Relaxed surfaces of Ti2W2C3 (R-3m)

Miller indices refer to the conventional cell with roughly a = 3.0 Å, c = 29.3 Å. A slab's termination, or an adsorbate's site, needn't be the most stable one. Unless it was free, the lattice is the bulk crystal's, which may come from another functional.

A (10-17) slab with H added as an adsorbate (24 C, 1 H, 16 Ti and 16 W atoms), relaxed in RPBE with the first 28 atoms held:
57
Lattice="6.0947 0 0 -1.5237 11.6238 0 0 0 21.9449" pbc="T T F"
C 1.524 0.02 6.175
C 4.572 0.02 6.175
C 1.524 3.181 6.278
C 4.571 3.181 6.278
Ti 0.001 1.653 6.355
Ti 3.048 1.653 6.355
C 1.523 6.328 6.383
C 4.571 6.328 6.383
W 1.525 10.238 6.407
W 4.572 10.238 6.407
Ti 0 4.686 6.483
Ti 3.048 4.686 6.483
W 0 7.718 6.672
W 3.047 7.718 6.672
W 1.525 0.071 8.43
W 4.572 0.071 8.43
C 0.001 1.537 8.446
C 3.048 1.537 8.446
Ti 1.524 3.082 8.527
Ti 4.572 3.082 8.527
C 0 4.622 8.573
C 3.048 4.622 8.573
Ti 1.523 6.136 8.719
Ti 4.571 6.136 8.719
C 0 7.709 8.709
C 3.047 7.709 8.709
W 1.523 9.2 8.844
W 4.571 9.2 8.844
W 0.004 1.466 10.602
W 3.044 1.466 10.602
C 1.523 2.957 10.736
C 4.571 2.953 10.739
Ti 0.001 4.527 10.723
Ti 3.046 4.526 10.722
C 1.523 6.045 10.864
C 4.571 6.044 10.866
Ti 0 7.584 10.91
Ti 3.048 7.584 10.909
C 1.524 9.124 10.995
C 4.573 9.124 10.996
W 0.001 10.596 11.012
W 3.049 10.593 11.013
W 4.568 2.945 12.77
W 1.521 2.971 12.78
Ti 1.523 5.981 12.949
Ti 4.571 5.978 12.948
C -0.002 4.349 13.043
C 3.05 4.349 13.042
W -0.013 0.405 13.06
W 3.069 0.405 13.059
Ti 1.527 9.004 13.079
Ti 4.571 9.003 13.08
C 0.001 7.481 13.158
C 3.048 7.478 13.154
C 0.002 10.611 13.242
C 3.05 10.624 13.272
H 1.527 1.432 13.892

A (10-17) slab with H added as an adsorbate (24 C, 1 H, 16 Ti and 16 W atoms), relaxed in RPBE with the first 28 atoms held:
57
Lattice="6.0947 0 0 -1.5237 11.6238 0 0 0 21.9449" pbc="T T F"
C 1.524 0.02 6.175
C 4.572 0.02 6.175
C 1.524 3.181 6.278
C 4.571 3.181 6.278
Ti 0.001 1.653 6.355
Ti 3.048 1.653 6.355
C 1.523 6.328 6.383
C 4.571 6.328 6.383
W 1.525 10.238 6.407
W 4.572 10.238 6.407
Ti 0 4.686 6.483
Ti 3.048 4.686 6.483
W 0 7.718 6.672
W 3.047 7.718 6.672
W 1.525 0.071 8.43
W 4.572 0.071 8.43
C 0.001 1.537 8.446
C 3.048 1.537 8.446
Ti 1.524 3.082 8.527
Ti 4.572 3.082 8.527
C 0 4.622 8.573
C 3.048 4.622 8.573
Ti 1.523 6.136 8.719
Ti 4.571 6.136 8.719
C 0 7.709 8.709
C 3.047 7.709 8.709
W 1.523 9.2 8.844
W 4.571 9.2 8.844
W 0.002 1.467 10.595
W 3.046 1.467 10.593
C 1.523 2.955 10.73
C 4.572 2.953 10.73
Ti 0 4.523 10.723
Ti 3.047 4.518 10.717
C 1.521 6.042 10.876
C 4.574 6.042 10.876
Ti 0.001 7.584 10.917
Ti 3.048 7.585 10.912
C 1.523 9.124 10.997
C 4.574 9.123 10.998
W 0.001 10.595 11.008
W 3.05 10.594 11.011
W 1.52 2.936 12.766
W 4.57 2.935 12.765
Ti 1.557 5.94 12.936
Ti 4.535 5.939 12.936
W 0.003 0.439 13.035
W 3.052 0.44 13.037
C 0 4.332 13.053
C 3.047 4.342 13.058
C 3.048 7.489 13.145
Ti 1.557 9.055 13.071
Ti 4.541 9.053 13.073
C -0.001 7.496 13.245
C 0.003 10.66 13.258
C 3.049 10.65 13.282
H 0.034 7.294 14.352

A (10-17) slab with OH added as an adsorbate (24 C, 1 H, 1 O, 16 Ti and 16 W atoms), relaxed in RPBE with the first 28 atoms held:
58
Lattice="6.0947 0 0 -1.5237 11.6238 0 0 0 21.9449" pbc="T T F"
C 1.524 0.02 6.175
C 4.572 0.02 6.175
C 1.524 3.181 6.278
C 4.571 3.181 6.278
Ti 0.001 1.653 6.355
Ti 3.048 1.653 6.355
C 1.523 6.328 6.383
C 4.571 6.328 6.383
W 1.525 10.238 6.407
W 4.572 10.238 6.407
Ti 0 4.686 6.483
Ti 3.048 4.686 6.483
W 0 7.718 6.672
W 3.047 7.718 6.672
W 1.525 0.071 8.43
W 4.572 0.071 8.43
C 0.001 1.537 8.446
C 3.048 1.537 8.446
Ti 1.524 3.082 8.527
Ti 4.572 3.082 8.527
C 0 4.622 8.573
C 3.048 4.622 8.573
Ti 1.523 6.136 8.719
Ti 4.571 6.136 8.719
C 0 7.709 8.709
C 3.047 7.709 8.709
W 1.523 9.2 8.844
W 4.571 9.2 8.844
W 3.049 1.436 10.577
W 0.001 1.458 10.581
C 1.532 2.953 10.712
C 4.562 2.953 10.711
Ti -0.001 4.52 10.722
Ti 3.047 4.531 10.713
C 1.522 6.042 10.864
C 4.572 6.043 10.862
Ti 0 7.59 10.904
Ti 3.047 7.59 10.906
C 1.524 9.132 10.995
C 4.572 9.139 10.993
W 0.006 10.608 11.029
W 3.042 10.606 11.022
W 1.519 2.934 12.746
W 4.571 2.932 12.745
Ti 1.522 5.971 12.947
Ti 4.571 5.971 12.948
W 0.004 0.422 12.999
C 3.047 4.32 13.049
C -0.001 4.32 13.05
Ti 1.523 9.017 13.073
Ti 4.572 8.99 13.08
C -0.001 7.478 13.16
C 3.05 7.478 13.159
C 0.005 10.635 13.254
C 3.043 10.641 13.263
W 3.054 0.416 13.467
O 3.056 0.794 15.345
H 2.8 1.652 15.714

A (10-17) slab with OH added as an adsorbate (24 C, 1 H, 1 O, 16 Ti and 16 W atoms), relaxed in RPBE with the first 28 atoms held:
58
Lattice="6.0947 0 0 -1.5237 11.6238 0 0 0 21.9449" pbc="T T F"
C 1.524 0.02 6.175
C 4.572 0.02 6.175
C 1.524 3.181 6.278
C 4.571 3.181 6.278
Ti 0.001 1.653 6.355
Ti 3.048 1.653 6.355
C 1.523 6.328 6.383
C 4.571 6.328 6.383
W 1.525 10.238 6.407
W 4.572 10.238 6.407
Ti 0 4.686 6.483
Ti 3.048 4.686 6.483
W 0 7.718 6.672
W 3.047 7.718 6.672
W 1.525 0.071 8.43
W 4.572 0.071 8.43
C 0.001 1.537 8.446
C 3.048 1.537 8.446
Ti 1.524 3.082 8.527
Ti 4.572 3.082 8.527
C 0 4.622 8.573
C 3.048 4.622 8.573
Ti 1.523 6.136 8.719
Ti 4.571 6.136 8.719
C 0 7.709 8.709
C 3.047 7.709 8.709
W 1.523 9.2 8.844
W 4.571 9.2 8.844
W 0.01 1.468 10.614
W 3.04 1.467 10.615
C 1.524 2.967 10.737
C 4.571 2.955 10.727
Ti 0.004 4.534 10.719
Ti 3.042 4.534 10.719
C 1.524 6.056 10.862
C 4.571 6.051 10.865
Ti 0 7.59 10.907
Ti 3.048 7.586 10.907
C 1.524 9.13 10.991
C 4.572 9.13 10.992
W 0.001 10.601 11.023
W 3.047 10.593 10.972
W 1.522 3.01 12.777
W 4.569 2.966 12.751
Ti 4.571 5.989 12.946
Ti 1.523 5.996 12.952
W -0.017 0.417 13.095
W 3.07 0.418 13.096
C -0.002 4.368 13.059
C 3.05 4.368 13.057
Ti 1.525 9.014 13.071
Ti 4.572 9.013 13.07
C 0.001 7.495 13.155
C 3.047 7.494 13.162
C 0.002 10.604 13.248
C 3.049 10.66 13.255
O 1.521 1.468 14.373
H 1.506 1.754 15.298

A (10-17) slab (24 C, 16 Ti and 16 W atoms), relaxed in RPBE with the first 28 atoms held:
56
Lattice="6.0947 0 0 -1.5237 11.6238 0 0 0 21.9449" pbc="T T F"
C 1.524 0.02 6.175
C 4.572 0.02 6.175
C 1.524 3.181 6.278
C 4.571 3.181 6.278
Ti 0.001 1.653 6.355
Ti 3.048 1.653 6.355
C 1.523 6.328 6.383
C 4.571 6.328 6.383
W 1.525 10.238 6.407
W 4.572 10.238 6.407
Ti 0 4.686 6.483
Ti 3.048 4.686 6.483
W 0 7.718 6.672
W 3.047 7.718 6.672
W 1.525 0.071 8.43
W 4.572 0.071 8.43
C 0.001 1.537 8.446
C 3.048 1.537 8.446
Ti 1.524 3.082 8.527
Ti 4.572 3.082 8.527
C 0 4.622 8.573
C 3.048 4.622 8.573
Ti 1.523 6.136 8.719
Ti 4.571 6.136 8.719
C 0 7.709 8.709
C 3.047 7.709 8.709
W 1.523 9.2 8.844
W 4.571 9.2 8.844
W 0.001 1.47 10.596
W 3.049 1.47 10.596
C 1.524 2.959 10.733
C 4.572 2.959 10.733
Ti 0 4.531 10.725
Ti 3.047 4.532 10.726
C 1.524 6.046 10.871
C 4.571 6.046 10.871
Ti 0 7.584 10.918
Ti 3.048 7.584 10.918
C 1.524 9.128 10.997
C 4.572 9.127 10.997
W -0.001 10.594 11.009
W 3.048 10.594 11.009
W 1.524 2.949 12.771
W 4.571 2.949 12.771
W 0.002 0.43 13.032
W 3.049 0.43 13.031
Ti 1.523 5.982 12.962
Ti 4.57 5.983 12.962
C 0.001 4.339 13.06
C 3.048 4.34 13.06
Ti 1.524 9.017 13.088
Ti 4.571 9.017 13.088
C 0 7.487 13.164
C 3.047 7.487 13.164
C 0.001 10.646 13.265
C 3.05 10.646 13.265
